Relaxed structures from a DFT study of interstitial F in amorphous InGaZnO4 of low density (5.24 g/cm³)

They can include metastable forms and reference structures, such as a clean host or a free molecule. Learned potentials proposed many of the starting structures, and made any amorphous part.

A periodic cell (FGa24In24O96Zn24, charge -1), relaxed in r2SCAN:
169
Lattice="13.4899 0 0 0 13.4899 0 0 0 13.4899" pbc="T T T"
Ga 0.119 4.159 0.024
In 4.94 2.863 0.116
O 11.621 8.291 0.071
O 10.107 11.236 0.332
O 5.624 0.757 0.473
Zn 8.216 12.157 0.546
O 9.413 2.658 0.6
O 7.192 10.521 0.611
O 3.016 2.17 0.805
Ga 7.625 7.354 0.84
In 7.579 1.707 0.85
O 7.833 5.538 0.866
O 0.541 9.174 1.373
In 3.862 0.207 1.527
O 8.8 0.16 1.549
O 2.558 6.607 1.533
O 10.752 4.84 1.587
Zn 0.726 6.084 1.696
Ga 12.396 8.442 1.748
Zn 10.757 0.424 1.805
O 6.217 3.025 1.814
O 0.648 4.058 1.777
O 3.259 10.437 1.797
Zn 2.378 8.662 1.894
Ga 10.057 3.243 2.23
Ga 10.394 10.981 2.199
Ga 7.351 10.019 2.33
O 7.719 8.149 2.499
O 11.341 2.058 2.71
In 1.865 2.679 2.702
In 7.022 4.713 2.706
O 5.56 6.297 2.693
O 12.779 6.89 2.681
O 11.135 9.363 2.701
O 11.377 12.348 2.871
O 2.497 0.705 3.005
Ga 11.378 5.748 3.033
O 8.845 10.631 3.114
In 3.579 5.825 3.246
O 5.752 9.836 3.196
O 8.639 3.411 3.307
Ga 4.176 10.852 3.33
O 4.595 12.668 3.302
O 3.605 8.005 3.484
Ga 5.56 7.983 3.455
O 3.375 3.786 3.563
Zn 9.532 8.585 3.614
O 0.518 2.174 4.229
Ga 12.236 2.666 4.22
O 10.311 6.799 4.163
O 11.967 4.512 4.304
Ga 3.61 0.349 4.431
Zn 12 11.819 4.556
O 7.336 5.274 4.74
O 3.345 10.445 4.895
Zn 8.603 3.686 5.164
O 4.411 1.752 5.277
O 5.733 7.958 5.307
Zn 3.324 8.57 5.325
O 3.823 5.589 5.361
O 11.799 1.456 5.549
Ga 3.895 3.574 5.457
Zn 8.804 6.42 5.471
O 8.773 8.825 5.485
O 0.146 12.197 5.536
In 0.404 0.752 5.769
O 11.46 10.602 5.945
In 11.71 5.948 5.994
Zn 2.137 11.491 5.958
O 2.75 13.323 5.99
O 9.907 4.903 6.185
In 5.741 5.919 6.189
Ga 7.138 8.58 6.363
O 5.503 3.873 6.512
Ga 10.269 9.347 6.536
O 2.383 3.634 6.558
O 8.738 2.555 6.692
O 2.453 7.632 6.664
Zn 10.406 1.426 6.838
Zn 2.084 5.639 6.794
O 0.035 5.756 6.884
Zn 4.259 0.841 7.048
O 7.565 6.84 7.004
O 11.037 7.742 7.02
Zn 13.117 10.909 7.082
O 1.479 10.371 7.356
O 6.138 0.723 7.59
O 0.589 1.444 7.646
In 6.819 2.742 7.628
O 6.479 9.592 7.698
Ga 9.784 4.129 7.868
Ga 1.962 2.646 8.037
Ga 1.809 8.688 7.993
O 10.268 0.045 8.138
O 9.619 10.079 8.116
O 5.24 6.729 8.331
Zn 10.582 11.743 8.337
O 10.973 2.756 8.419
O 3.449 1.693 8.594
O 8.068 4.327 8.622
Zn 13.113 6.403 8.611
O 10.844 5.529 8.675
O 2.496 5.496 8.781
O 0.241 8.237 8.826
Zn 5.098 8.812 8.847
O 12.345 11.145 8.821
Zn 10.419 7.453 8.859
Zn 12.868 2.208 8.971
Ga 6.839 0.082 9.146
In 7.156 6.244 9.131
In 7.928 9.727 9.298
O 3.208 8.45 9.374
O 1.002 3.172 9.514
O 7.622 11.956 9.48
O 5.889 3.097 9.56
Ga 3.794 6.5 9.553
O 8.652 7.638 9.608
O 8.105 1.339 9.737
In 10.21 1.21 9.899
Ga 4.578 1.923 10.02
In 12.7 9.639 10.102
O 5.368 0.243 10.313
Zn 11.193 4.595 10.307
O 6.308 8.842 10.35
O 12.99 5.625 10.408
In 1.459 4.886 10.538
O 12.195 1.274 10.558
In 7.75 3.252 10.627
O 11.114 8.312 10.661
F 5.229 5.958 10.767
O 9.891 3.206 11.035
O 7.769 5.434 11.084
Ga 8.468 12.143 11.098
O 10.153 12.837 11.135
Zn 2.188 8.35 11.171
O 2.766 6.429 11.267
Zn 9.085 6.888 11.395
O 8.615 10.3 11.363
O 0.338 8.588 11.56
O 3.894 2.204 11.71
O 10.621 5.801 11.902
In 12.401 7.022 11.987
O 12.072 10.732 12.034
O 5.186 10.908 12.164
In 5.435 12.977 12.237
Ga 12.561 1.454 12.313
In 6.662 9.393 12.312
O 1.562 10.998 12.324
O 1.528 3.844 12.367
O 7.535 12.999 12.398
O 0.907 1.021 12.475
In 10.254 9.427 12.462
Zn 1.508 12.788 12.48
Ga 2.289 2.22 12.561
O 6.851 3.094 12.564
Ga 11.182 12.253 12.555
In 6.497 5.314 12.674
O 12.211 3.152 12.928
O 8.601 8.093 12.913
O 3.079 8.613 12.931
In 10.267 4.118 12.991
Zn 0.19 9.852 13.074
In 3.73 6.699 13.198
In 3.444 10.626 13.221
O 3.412 12.83 13.192
O 5.997 7.517 13.317
O 4.642 4.908 13.444
O 13.464 5.957 13.382
O 11.799 0.206 13.465

A periodic cell (FGa24In24O96Zn24, charge -1), relaxed in HSE06:
169
Lattice="13.4899 0 0 0 13.4899 0 0 0 13.4899" pbc="T T T"
O 11.764 8.375 0.039
In 4.942 2.922 0.086
O 10.124 11.255 0.332
O 5.628 0.804 0.442
O 9.383 2.688 0.583
O 7.232 10.511 0.621
Zn 8.212 12.175 0.568
O 3.028 2.194 0.792
Ga 7.806 7.384 0.832
In 7.554 1.753 0.885
O 7.838 5.553 0.876
O 0.558 9.191 1.432
O 8.781 0.205 1.544
In 3.902 0.251 1.52
O 10.738 4.846 1.594
O 2.472 6.557 1.597
O 0.635 4 1.736
Zn 10.749 0.418 1.816
O 6.184 3.06 1.816
Zn 0.643 6.007 1.754
Ga 12.412 8.46 1.771
O 3.293 10.378 1.808
Zn 2.354 8.646 1.977
Ga 10.027 3.251 2.213
Ga 10.384 10.989 2.195
Ga 7.387 9.988 2.331
O 7.874 8.161 2.491
O 11.299 2.068 2.711
In 1.858 2.663 2.704
In 7.024 4.743 2.684
O 5.553 6.306 2.723
O 12.732 6.89 2.686
O 11.122 9.369 2.692
O 11.395 12.336 2.862
O 2.556 0.727 3.008
Ga 11.344 5.743 3.051
O 8.832 10.71 3.109
O 5.771 9.792 3.172
O 8.615 3.414 3.291
In 3.588 5.794 3.254
Ga 4.215 10.851 3.314
O 4.624 12.663 3.267
O 3.566 7.961 3.507
Ga 5.499 7.977 3.48
O 3.332 3.781 3.58
Zn 9.551 8.583 3.635
O 0.474 2.131 4.186
Ga 12.206 2.675 4.203
O 10.32 6.789 4.206
O 11.972 4.516 4.303
Ga 3.67 0.347 4.427
Zn 12.03 11.763 4.53
O 7.321 5.262 4.728
O 3.366 10.431 4.863
Zn 8.559 3.662 5.155
O 4.451 1.754 5.278
O 5.737 7.95 5.315
Zn 3.285 8.576 5.329
O 3.838 5.565 5.362
Ga 3.905 3.557 5.469
Zn 8.792 6.383 5.465
O 8.785 8.857 5.496
O 0.169 12.205 5.512
O 11.759 1.49 5.552
In 0.308 0.751 5.738
O 11.499 10.568 5.931
In 11.684 5.946 6
Zn 2.185 11.493 5.957
O 2.88 13.27 5.987
O 9.902 4.874 6.178
In 5.744 5.912 6.184
Ga 7.149 8.582 6.352
O 2.376 3.594 6.542
O 5.512 3.879 6.527
Ga 10.279 9.357 6.55
O 8.699 2.554 6.696
O 2.43 7.615 6.656
Zn 10.36 1.426 6.85
Zn 2.064 5.608 6.783
O 0.006 5.758 6.872
Zn 4.3 0.787 7.05
O 7.562 6.836 6.983
O 11.039 7.747 7.025
Zn 13.144 10.901 7.071
O 1.508 10.36 7.332
O 6.164 0.727 7.625
O 0.591 1.38 7.61
In 6.802 2.747 7.654
O 6.503 9.581 7.696
Ga 9.766 4.122 7.866
Ga 1.964 2.58 8.002
Ga 1.813 8.682 7.981
O 9.635 10.102 8.123
O 10.265 0.062 8.17
O 10.953 2.758 8.428
O 5.266 6.714 8.365
Zn 10.607 11.763 8.368
O 3.457 1.662 8.584
O 8.059 4.328 8.633
Zn 13.097 6.442 8.587
O 10.808 5.533 8.664
O 2.516 5.459 8.751
O 0.242 8.262 8.808
O 12.373 11.147 8.81
Zn 12.853 2.138 8.938
Zn 10.415 7.463 8.86
Zn 5.131 8.801 8.869
In 7.193 6.251 9.099
Ga 6.85 0.097 9.189
In 7.941 9.753 9.296
O 3.214 8.429 9.355
O 0.983 3.123 9.454
Ga 3.772 6.493 9.535
O 7.64 11.973 9.495
O 5.873 3.09 9.57
O 8.649 7.654 9.6
O 8.086 1.373 9.789
In 10.178 1.24 9.92
Ga 4.569 1.907 10.019
In 12.706 9.65 10.095
O 5.362 0.235 10.338
Zn 11.173 4.611 10.293
O 12.978 5.627 10.375
O 6.327 8.932 10.359
In 1.411 4.832 10.45
O 12.165 1.285 10.562
O 11.151 8.311 10.648
In 7.706 3.3 10.664
F 5.096 6.059 10.854
O 9.853 3.24 11.037
O 7.692 5.49 11.077
Zn 2.203 8.383 11.14
Ga 8.47 12.129 11.121
O 2.599 6.401 11.208
O 10.132 12.865 11.157
Zn 9.092 6.878 11.387
O 8.637 10.291 11.372
O 0.349 8.604 11.532
O 3.886 2.225 11.699
O 10.65 5.797 11.906
In 12.432 7.022 11.971
O 12.068 10.765 12.001
O 5.165 10.898 12.217
Ga 12.575 1.448 12.306
O 1.536 3.842 12.321
In 6.671 9.422 12.328
In 5.422 12.957 12.253
In 10.315 9.449 12.444
O 1.569 10.974 12.398
O 7.507 12.957 12.404
O 0.921 1.01 12.46
Zn 1.549 12.774 12.534
Ga 2.293 2.218 12.558
O 6.819 3.204 12.583
Ga 11.178 12.272 12.554
In 6.438 5.48 12.705
O 12.217 3.154 12.901
O 8.826 8.058 12.935
O 3.129 8.529 12.889
In 10.273 4.115 12.978
Zn 0.169 9.813 13.089
In 3.337 6.514 13.158
O 3.431 12.804 13.241
O 6.218 7.595 13.332
In 3.439 10.556 13.251
O 0.026 5.957 13.364
O 11.814 0.214 13.462
Ga 0.13 4.154 13.471
O 4.598 4.974 13.468
